Relaxed point defects in BSc4Pt12 (Im-3m)

Each is one defect in a periodic cell, named by the atoms that it adds and removes. Nearby atoms may have rearranged, and its site needn't be the most stable one. Unless it was free, the lattice is the bulk crystal's, which may come from another functional.

One Sc vacancy (B4Pt48Sc15), relaxed in r2SCAN:
67
Lattice="-8.0601 -8.0601 0 -8.0601 0 8.0601 16.1201 16.1201 -16.1201" pbc="T T T"
B 8.096 8.096 -16.084
Pt 12.067 12.067 -14.206
Sc 14.105 14.105 -14.105
Pt 8.083 8.083 -14.004
Pt 6.044 8.058 -12.092
Pt 8.066 10.075 -12.096
Pt 9.974 12.067 -12.113
B 12.054 12.054 -12.126
Pt 12.088 14.171 -12.092
Pt 8.06 8.06 -10.16
Sc 6.042 6.042 -10.078
Pt 4.028 8.058 -10.076
Sc 6.045 10.075 -10.075
Sc 10.075 10.075 -10.094
Pt 8.062 12.093 -10.074
Sc 10.075 14.105 -10.075
Pt 4.028 4.028 -10.01
Pt 2.015 4.031 -8.061
Pt 0.002 5.98 -8.058
Pt 4.028 6.044 -8.063
Pt 5.96 8.06 -8.06
B 8.059 8.059 -8.061
Pt 4.024 10.075 -8.054
Pt 8.06 10.158 -8.06
Pt 6.046 12.093 -8.058
Pt 2.116 8.083 -8.037
Pt 4.03 4.03 -6.128
Pt 0 0 -5.962
Sc 2.015 2.015 -6.045
Pt -0.001 4.031 -6.045
Sc 6.045 6.045 -6.045
Sc 2.015 6.064 -6.045
Pt 4.024 8.066 -6.045
Sc 6.026 10.075 -6.045
Pt 4.007 9.974 -4.053
B -4.029 -4.029 -4.029
Pt -2.014 0.002 -4.028
Pt -0.001 2.015 -4.029
Pt -1.95 4.028 -4.032
Pt 1.932 4.03 -4.03
Pt -0.002 6.044 -4.032
Pt 4.03 6.13 -4.03
Pt 2.015 8.066 -4.036
Pt 0.002 0.002 -2.081
Sc -6.045 -6.045 -1.996
Sc -2.012 -2.012 -2.012
Pt -4.028 0.002 -2.014
Sc -2.015 2.015 -2.015
Pt -0.002 4.028 -2.016
Sc 2.015 6.045 -2.015
Pt -4.03 -4.03 -1.93
Pt -8.037 -5.944 0.023
Pt -6.045 -4.036 0.006
Pt -4.028 -2.014 0.002
Pt -5.962 0 0
Pt -2.081 0.002 0.002
Pt -4.029 2.015 -0.001
Pt -2.016 4.028 -0.002
Pt 0 5.96 0
Sc -10.056 -6.045 2.015
Pt -8.054 -4.036 2.015
Sc -6.045 -2.034 2.015
Pt -4.029 -0.001 2.015
Pt -9.99 -4.03 4.03
Pt -8.058 -2.014 4.032
Pt -6.045 -0.001 4.031
Pt -4.03 1.932 4.03
